Relaxed structures from a DFT study of one Y atom on free-standing monolayer 1H-MoSe2 with two Se vacancies, one in each face and as close as they can be

They can include metastable forms and reference structures, such as a clean host or a free molecule. Learned potentials proposed many of the starting structures, and made any amorphous part.

A slab (Mo27Se52Y, net moment 1 μB), relaxed in r2SCAN+rVV10:
80
Lattice="14.8664 8.5831 0 -14.8664 8.5831 0 0 0 17" pbc="T T F"
Se -1.615 2.844 6.527
Se 1.586 2.78 6.548
Se -11.671 8.569 6.55
Se 1.655 14.344 6.526
Se -1.615 14.381 6.548
Se 4.93 2.847 6.584
Se -4.944 2.855 6.574
Se -9.913 5.724 6.571
Se -6.606 5.726 6.582
Se -3.301 5.713 6.579
Se 0 5.721 6.57
Se 3.291 5.687 6.584
Se 6.608 5.718 6.588
Se 9.935 5.736 6.582
Se -8.298 8.591 6.585
Se -4.962 8.592 6.589
Se -1.655 8.592 6.58
Se 1.656 8.584 6.582
Se 4.962 8.574 6.589
Se 8.295 8.588 6.586
Se 11.652 8.579 6.55
Se -6.612 11.447 6.587
Se 6.614 11.438 6.581
Se -3.284 11.472 6.585
Se 0.001 11.456 6.573
Se 3.297 11.452 6.579
Mo 0.066 15.398 8.148
Mo 1.44 0.839 8.184
Mo -1.489 0.944 8.152
Mo -6.599 3.812 8.237
Mo -3.287 3.788 8.225
Mo -0.017 3.79 8.209
Mo 3.265 3.762 8.231
Mo 6.594 3.808 8.242
Mo -8.27 6.678 8.233
Mo -4.951 6.674 8.239
Mo -1.649 6.674 8.231
Mo 1.648 6.667 8.233
Mo 4.947 6.659 8.242
Mo 8.276 6.678 8.238
Mo 11.614 6.704 8.216
Mo -9.978 9.531 8.231
Mo -6.628 9.539 8.242
Mo 0.002 9.546 8.236
Mo 3.305 9.542 8.239
Mo 6.625 9.532 8.241
Mo 9.969 9.546 8.229
Mo -3.3 9.555 8.24
Mo -4.946 12.412 8.237
Mo -1.616 12.441 8.228
Mo 1.636 12.425 8.224
Mo 4.955 12.402 8.231
Mo 3.271 15.257 8.209
Se 1.558 2.728 9.871
Se -1.597 2.771 9.876
Se 4.923 2.843 9.888
Se -4.938 2.859 9.886
Se -6.61 5.725 9.891
Se -3.293 5.702 9.886
Se -0.002 5.702 9.877
Se 3.284 5.682 9.887
Se 6.611 5.72 9.895
Se 9.949 5.744 9.879
Se -11.731 8.571 9.871
Se -8.306 8.587 9.887
Se -4.96 8.59 9.891
Se -1.652 8.586 9.891
Se 1.653 8.58 9.891
Se 4.96 8.577 9.892
Se 8.302 8.59 9.887
Se 11.718 8.608 9.876
Se -6.608 11.449 9.895
Se 6.609 11.444 9.892
Se -3.278 11.478 9.886
Se 0.006 11.46 9.885
Se 3.291 11.464 9.885
Se 4.935 14.315 9.877
Se -1.555 14.423 9.876
Se 1.598 14.398 9.875
Y -0.135 17.078 10.474

A slab (Mo27Se52Y, net moment 1 μB), relaxed in r2SCAN+rVV10:
80
Lattice="14.8664 8.5831 0 -14.8664 8.5831 0 0 0 17" pbc="T T F"
Se -1.659 2.894 6.507
Se -11.597 8.555 6.52
Se 11.547 8.606 6.506
Se 1.678 14.387 6.521
Se 1.562 2.68 6.604
Se -4.963 2.889 6.564
Se 4.917 2.867 6.597
Se -9.87 5.721 6.554
Se 0.001 5.707 6.59
Se 3.271 5.661 6.606
Se 6.598 5.73 6.59
Se -6.588 5.755 6.569
Se -3.298 5.753 6.576
Se 9.942 5.762 6.589
Se -8.258 8.615 6.572
Se -4.934 8.64 6.588
Se -1.643 8.621 6.59
Se 1.642 8.591 6.592
Se 4.936 8.571 6.589
Se 8.254 8.598 6.576
Se 6.608 11.446 6.569
Se -6.599 11.483 6.592
Se -3.247 11.538 6.605
Se -0.005 11.51 6.597
Se 3.296 11.463 6.573
Se -1.522 14.51 6.604
Mo -1.712 1.008 8.144
Mo -6.61 3.839 8.225
Mo -3.314 3.829 8.223
Mo -0.05 3.761 8.219
Mo 6.594 3.826 8.247
Mo -11.521 6.676 8.211
Mo -8.244 6.697 8.223
Mo -4.944 6.715 8.233
Mo -1.647 6.694 8.239
Mo 1.642 6.667 8.247
Mo 4.932 6.657 8.248
Mo 8.265 6.697 8.239
Mo 11.599 6.78 8.219
Mo -13.312 9.208 8.191
Mo -9.934 9.535 8.228
Mo 6.599 9.542 8.233
Mo -6.606 9.57 8.239
Mo -3.279 9.6 8.248
Mo 0.004 9.577 8.247
Mo 3.295 9.554 8.239
Mo 9.913 9.573 8.223
Mo -4.933 12.445 8.246
Mo 4.964 12.409 8.223
Mo 1.661 12.456 8.228
Mo 0.254 15.549 8.191
Mo 3.24 3.736 8.258
Mo -1.595 12.528 8.258
Se 1.525 2.633 9.893
Se -1.667 2.844 9.907
Se 4.931 2.847 9.894
Se -4.97 2.892 9.88
Se -9.879 5.727 9.881
Se -3.304 5.744 9.886
Se -0.006 5.69 9.881
Se 3.272 5.672 9.899
Se 6.606 5.734 9.9
Se -6.597 5.752 9.883
Se 9.954 5.777 9.882
Se -11.614 8.546 9.887
Se -8.268 8.603 9.886
Se -4.942 8.63 9.892
Se -1.643 8.613 9.9
Se 1.648 8.594 9.897
Se 4.941 8.583 9.892
Se 8.26 8.607 9.886
Se 11.588 8.637 9.907
Se -6.599 11.476 9.897
Se -3.256 11.532 9.898
Se 0.019 11.508 9.893
Se 3.301 11.478 9.886
Se 6.606 11.455 9.883
Se 1.676 14.407 9.886
Se -1.499 14.566 9.893
Y -0.376 0.241 10.493

A slab (Mo27Se52Y, net moment 1 μB), relaxed in r2SCAN+rVV10:
80
Lattice="14.8664 8.5831 0 -14.8664 8.5831 0 0 0 17" pbc="T T F"
Se 3.259 5.953 6.739
Se -8.026 8.444 6.742
Se -1.88 14.283 6.739
Se 1.65 2.949 6.823
Se -6.518 5.628 6.838
Se -3.242 5.619 6.848
Se -9.82 5.668 6.803
Se 6.516 5.713 6.842
Se 9.756 5.655 6.83
Se -11.333 8.498 6.816
Se -4.871 8.509 6.84
Se 11.457 8.456 6.777
Se -1.636 8.589 6.839
Se 8.195 8.553 6.834
Se 1.603 8.696 6.84
Se 4.906 8.674 6.845
Se -6.649 11.391 6.844
Se -3.357 11.412 6.838
Se 6.613 11.429 6.839
Se 9.939 11.366 6.844
Se -1.609 2.588 6.882
Se 4.888 2.832 6.896
Se -0.008 5.718 6.858
Se -0.042 11.554 6.852
Se 3.224 11.572 6.856
Se 1.436 14.63 6.911
Mo -3.26 3.687 8.5
Mo -0.044 3.774 8.5
Mo 6.58 3.805 8.5
Mo 3.224 4.25 8.5
Mo -11.4 6.588 8.5
Mo -8.15 6.603 8.5
Mo -4.884 6.593 8.5
Mo 8.15 6.649 8.5
Mo 11.377 6.598 8.5
Mo -1.639 6.67 8.5
Mo 1.635 6.781 8.5
Mo 4.889 6.755 8.5
Y -13.78 8.694 8.499
Mo 13.045 9.146 8.5
Mo -9.501 9.294 8.5
Mo -6.526 9.459 8.5
Mo -3.283 9.512 8.5
Mo 6.582 9.545 8.5
Mo 9.854 9.461 8.5
Mo -0.035 9.624 8.5
Mo 3.249 9.643 8.5
Mo -11.75 10.357 8.5
Mo -5.027 12.345 8.5
Mo 8.297 12.328 8.5
Mo -1.755 12.417 8.5
Mo 4.969 12.407 8.5
Mo 1.56 12.57 8.5
Mo -0.56 15.301 8.5
Se -1.609 2.588 10.118
Se 4.888 2.832 10.104
Se -0.008 5.718 10.141
Se -0.042 11.554 10.147
Se 3.225 11.572 10.143
Se 1.436 14.63 10.088
Se 1.65 2.949 10.177
Se -6.518 5.628 10.161
Se -3.242 5.619 10.152
Se 6.516 5.713 10.158
Se 9.756 5.655 10.17
Se -11.333 8.498 10.184
Se -4.871 8.509 10.16
Se 11.457 8.457 10.223
Se -1.636 8.589 10.161
Se 8.195 8.553 10.165
Se 1.603 8.696 10.16
Se 4.906 8.674 10.155
Se -6.649 11.391 10.156
Se -3.357 11.412 10.162
Se 6.613 11.429 10.161
Se 9.939 11.366 10.156
Se 5.046 14.251 10.197
Se 3.259 5.953 10.261
Se -8.026 8.443 10.258
Se -1.88 14.283 10.261
